Relaxed structures from a DFT study of interstitial H in amorphous In2O3

They can include metastable forms and reference structures, such as a clean host or a free molecule. Learned potentials proposed many of the starting structures, and made any amorphous part.

A periodic cell (1 H, 72 In and 108 O atoms, charge -1), relaxed in HSE06:
181
Lattice="13.5484 0 0 0 13.5484 0 0 0 13.5484" pbc="T T T"
In 0.53 2.623 0.115
In 9.59 6.305 0.147
O 5.445 4.778 0.156
In 3.915 11.34 0.336
In 12.815 6.561 0.724
O 0.758 11.388 0.72
In 11.231 3.618 0.751
O 1.049 0.77 0.938
O 13.011 8.621 1.034
O 11.179 10.601 0.997
O 3.108 6.285 1.101
O 9.897 8.184 1.062
O 2.817 9.607 1.084
In 4.268 8.06 1.303
In 9.162 10.22 1.346
O 5.773 11.094 1.272
In 12.473 12.287 1.258
O 4.516 2.248 1.522
O 11.145 5.6 1.541
In 9.258 0.718 1.572
In 2.958 0.71 1.688
In 3.674 4.341 1.667
In 6.601 5.668 1.678
O 8.24 12.468 1.682
O 6.24 7.663 1.94
O 12.978 3.059 1.979
O 8.568 5.301 1.985
O 0.567 5.906 2.137
O 11.216 0.07 2.199
O 7.616 2.069 2.247
O 10.216 2.551 2.166
O 3.133 12.21 2.218
In 1.648 10.795 2.642
In 12.216 9.403 2.85
O 5.34 4.66 2.981
In 6.752 11.708 3.039
O 2.28 3.774 3.119
O 13.186 11.446 3.087
In 5.843 1.786 3.167
In 1.597 7.247 3.204
O 8.232 10.036 3.156
In 10.083 6.402 3.252
O 3.453 7.977 3.29
In 11.867 1.752 3.353
In 8.767 3.482 3.405
O 5.525 13.322 3.417
In 0.299 4.339 3.477
O 0.687 9.068 3.647
O 2.852 0.907 3.78
O 11.753 7.514 3.818
In 6.971 8.429 3.756
O 11.029 10.401 4.216
O 10.263 4.642 4.343
O 5.71 10.229 4.254
In 3.731 12.624 4.279
O 8.592 7.281 4.387
O 2.755 10.725 4.556
O 9.64 1.535 4.667
In 3.081 2.779 4.735
O 12.72 0.522 4.777
O 12.658 3.23 4.752
O 7.395 3.921 4.891
O 0.826 6.137 4.878
O 5.643 7.327 4.909
In 12.132 12.107 4.861
O 5.097 2.357 4.963
In 4.195 8.907 5.002
O 7.686 12.103 5.042
In 5.686 5.232 5.053
In 9.217 10.599 5.083
H 9.863 2.056 5.477
In 1.145 9.767 5.646
O 3.761 4.691 5.728
In 12.392 7.218 5.759
O 0.251 11.566 5.977
In 8.696 0.163 6.068
In 11.253 4.093 6.114
O 10.3 12.213 6.106
O 1.652 2.625 6.197
O 7.957 9.433 6.225
In 6.064 11.157 6.191
O 4.589 12.748 6.225
In 2.419 6.137 6.268
O 2.531 8.232 6.272
In 13.463 1.445 6.465
In 8.532 7.23 6.474
In 5.963 1.369 6.583
O 13.163 8.848 6.69
In 8.083 3.983 6.878
O 6.828 5.754 6.879
O 4.846 9.624 6.88
O 9.828 2.748 6.975
O 10.581 7.852 6.954
O 9.569 5.412 7.093
O 12.355 5.617 7.105
O 12.467 2.873 7.618
O 12.44 13.502 7.737
O 4.226 1.581 7.787
O 6.664 2.924 7.868
In 2.714 3.053 7.909
O 1.788 5.121 7.923
In 0.459 12.09 7.947
In 3.431 13.194 7.921
O 1.461 0.465 7.984
O 6.915 11.602 8.041
In 11.603 9.255 8.123
O 9.278 0.27 8.206
In 3.458 8.879 8.238
O 2.364 11.195 8.204
O 4.184 6.835 8.314
In 7.912 9.801 8.343
In 10.8 12.386 8.358
O 7.922 7.735 8.485
In 10.729 6.233 8.626
O 9.87 10.482 8.636
In 13.453 4.474 8.655
In 6.194 6.427 8.745
In 10.685 2.363 8.891
O 12.557 10.931 8.904
In 7.473 13.258 9.071
O 11.998 7.717 9.447
O 1.875 7.994 9.446
O 1.27 2.969 9.512
O 3.775 3.875 9.491
O 11.538 4.424 9.634
In 2.72 6.046 9.611
In 5.659 2.987 9.678
In 0.478 1.072 9.868
O 4.161 9.786 9.953
O 3.78 13.04 9.968
O 6.377 1.067 10.153
O 11.993 1.318 10.151
O 9.379 6.073 10.215
O 9.175 2.576 10.33
O 6.483 4.846 10.294
In 2.783 11.263 10.296
O 0.409 5.645 10.431
O 7.533 9.772 10.458
O 0.823 12.548 10.464
O 6.179 7.494 10.579
In 0.155 7.782 10.6
O 10.784 12.321 10.693
In 8.382 7.77 10.856
In 12.64 11.471 10.977
O 8.021 12.726 11.002
In 8.522 4.445 11.229
In 9.181 10.978 11.159
In 2.737 3.142 11.288
In 5.588 9.448 11.363
In 12.054 5.048 11.547
O 3.408 5.538 11.511
O 9.991 9.078 11.484
In 4.871 0.121 11.58
In 8.095 1.246 11.655
O 4.593 2.299 11.666
O 1.367 1.527 11.785
O 13.037 9.626 11.788
In 11.321 0.725 11.995
In 5.527 6.142 12.033
O 5.301 11.456 12.151
O 2.325 11.012 12.258
O 7.524 3.083 12.471
O 7.865 6.356 12.522
O 1.064 7.577 12.545
O 10.238 4.535 12.638
O 11.602 6.911 12.564
O 12.689 12.843 12.716
In 1.357 13.051 12.748
O 12.158 2.426 12.878
O 4.951 8.078 12.866
O 6.419 0.546 13.014
In 1.941 5.767 12.989
O 9.575 0.741 13.057
O 13.462 4.833 13.129
In 11.34 8.973 13.057
O 8.37 10.676 13.083
In 1.112 9.54 13.284
O 3.461 13.371 13.252
In 5.784 2.63 13.394
O 2.392 3.681 13.413
In 6.969 12.107 13.415

A periodic cell (72 In and 108 O atoms), relaxed in r2SCAN:
180
Lattice="13.5484 0 0 0 13.5484 0 0 0 13.5484" pbc="T T T"
O 5.626 4.682 0.137
In 9.654 6.334 0.096
In 0.572 2.641 0.196
In 3.908 11.449 0.396
In 11.315 3.716 0.694
O 3.571 6.298 0.725
In 12.866 6.687 0.741
O 0.727 11.461 0.734
O 11.056 10.664 0.946
O 12.993 8.743 1.025
O 1.1 0.825 1.065
O 2.811 9.687 1.126
In 12.39 12.321 1.182
O 9.936 8.181 1.28
In 4.296 8.201 1.365
In 9.05 10.198 1.431
O 5.729 11.424 1.435
O 11.23 5.666 1.502
In 6.771 5.896 1.49
O 4.588 2.308 1.552
In 3.819 4.353 1.616
In 9.301 0.787 1.704
In 3.043 0.826 1.788
O 7.519 2.299 1.763
O 8.274 12.517 1.757
O 10.253 2.679 2.029
O 13.007 3.143 1.987
O 8.658 5.324 1.996
O 0.837 6.013 1.99
O 11.299 0.167 2.145
O 6.233 7.815 2.054
O 3.127 12.285 2.26
In 1.561 10.904 2.672
In 12.106 9.447 2.826
O 5.529 4.737 2.905
O 2.33 3.869 3.067
O 13.09 11.493 3.056
In 6.029 2.332 3.201
In 10.079 6.502 3.173
O 8.04 10.123 3.243
In 6.777 12.035 3.193
In 1.5 7.38 3.335
O 3.43 7.956 3.305
In 11.803 1.81 3.386
In 8.931 3.519 3.394
In 0.317 4.439 3.424
O 0.575 9.168 3.662
O 11.792 7.518 3.776
O 5.688 0.26 3.86
O 2.843 0.845 3.919
In 6.984 8.441 3.966
O 9.569 1.371 4.067
O 10.875 10.463 4.117
O 5.356 10.768 4.279
In 3.813 12.5 4.267
O 10.356 4.755 4.353
O 8.527 7.142 4.435
O 2.6 10.753 4.583
In 2.883 2.784 4.719
O 12.703 0.569 4.805
O 12.732 3.258 4.753
O 7.406 3.477 4.772
In 12.075 12.155 4.805
O 4.936 2.78 4.91
O 0.767 6.147 4.897
In 5.577 5.131 4.998
O 5.565 7.357 5.029
In 4.116 9.029 4.986
In 9.125 10.727 5.115
O 7.71 12.352 5.171
In 12.293 7.082 5.739
In 0.974 9.827 5.685
In 9.115 0.49 5.925
O 3.662 4.78 5.906
In 5.535 1.11 5.991
O 7.697 9.543 6.045
In 11.212 3.954 6.12
O 0.102 11.615 6.053
O 10.338 12.212 6.09
O 2.41 8.361 6.238
In 6.095 11.196 6.237
O 4.551 12.779 6.296
In 0.024 1.47 6.438
O 1.695 2.749 6.358
In 2.381 6.291 6.377
In 8.448 6.757 6.462
O 12.988 8.785 6.633
O 9.949 2.369 6.824
O 6.723 5.257 6.757
O 4.801 9.674 6.861
O 7.32 1.272 6.963
In 8.024 3.463 7
O 10.42 7.613 6.97
O 9.515 5.031 7.144
O 12.314 5.523 7.132
O 4.263 1.65 7.623
O 12.556 2.826 7.673
O 12.212 13.543 7.75
In 3.133 3.422 7.825
O 1.368 0.451 7.93
O 1.771 5.201 8.021
In 0.328 12.126 8.035
In 3.37 13.318 7.963
In 11.476 9.112 8.086
O 6.85 11.484 8.137
O 9.384 0.138 8.217
O 3.935 6.986 8.242
O 7.514 7.492 8.198
In 3.337 9.081 8.206
In 7.702 9.545 8.241
O 2.328 11.217 8.169
In 10.697 12.107 8.323
In 5.855 6.085 8.534
O 9.686 10.231 8.532
In 10.666 6.102 8.627
In 10.986 1.665 8.661
In 13.461 4.442 8.67
In 7.458 13.301 8.834
O 12.431 10.839 8.879
O 7.67 3.732 9.076
O 4.653 4.292 9.075
O 11.898 7.643 9.46
O 1.726 8.247 9.53
O 1.818 3.016 9.585
O 11.514 4.407 9.715
In 2.513 6.301 9.684
In 0.839 1.122 9.927
In 5.988 2.994 10.033
O 4.132 9.874 9.967
O 3.556 13.213 10.043
O 6.324 0.942 10.063
O 12.378 1.237 10.189
O 9.31 6.02 10.253
In 2.676 11.316 10.296
O 0.788 12.476 10.314
O 0.403 5.713 10.414
O 7.37 9.431 10.416
O 9.783 1.982 10.498
O 6.184 6.593 10.565
O 10.643 12.19 10.634
In 9.071 3.994 10.738
In 13.536 7.885 10.671
O 7.9 12.541 10.844
In 8.128 7.505 11.043
In 12.559 11.575 10.978
In 9.037 10.817 11.123
O 3.259 5.43 11.444
In 5.547 9.675 11.404
In 2.826 3.184 11.464
In 4.855 0.186 11.588
In 8.182 0.975 11.565
In 12.134 5.065 11.568
O 9.811 8.932 11.574
O 4.702 2.407 11.711
O 7.435 3.039 11.797
O 12.97 9.707 11.817
In 11.302 0.944 11.925
O 1.467 1.539 11.905
O 5.294 11.584 12.225
In 5.153 6.232 12.3
O 2.327 11.111 12.304
O 10.229 4.55 12.558
O 11.636 6.981 12.557
O 1.07 7.631 12.569
O 12.69 12.96 12.67
O 12.259 2.592 12.783
O 4.941 8.275 12.819
In 1.367 13.11 12.878
O 6.508 0.581 12.95
O 7.715 6.653 12.998
O 9.588 0.712 13.114
In 1.896 5.8 13.091
In 11.26 9.047 13.066
O 8.228 10.609 13.121
O 13.487 4.908 13.177
In 1.103 9.615 13.287
O 3.497 13.476 13.313
In 6.21 2.626 13.525
O 2.416 3.735 13.526
In 7.001 12.183 13.518
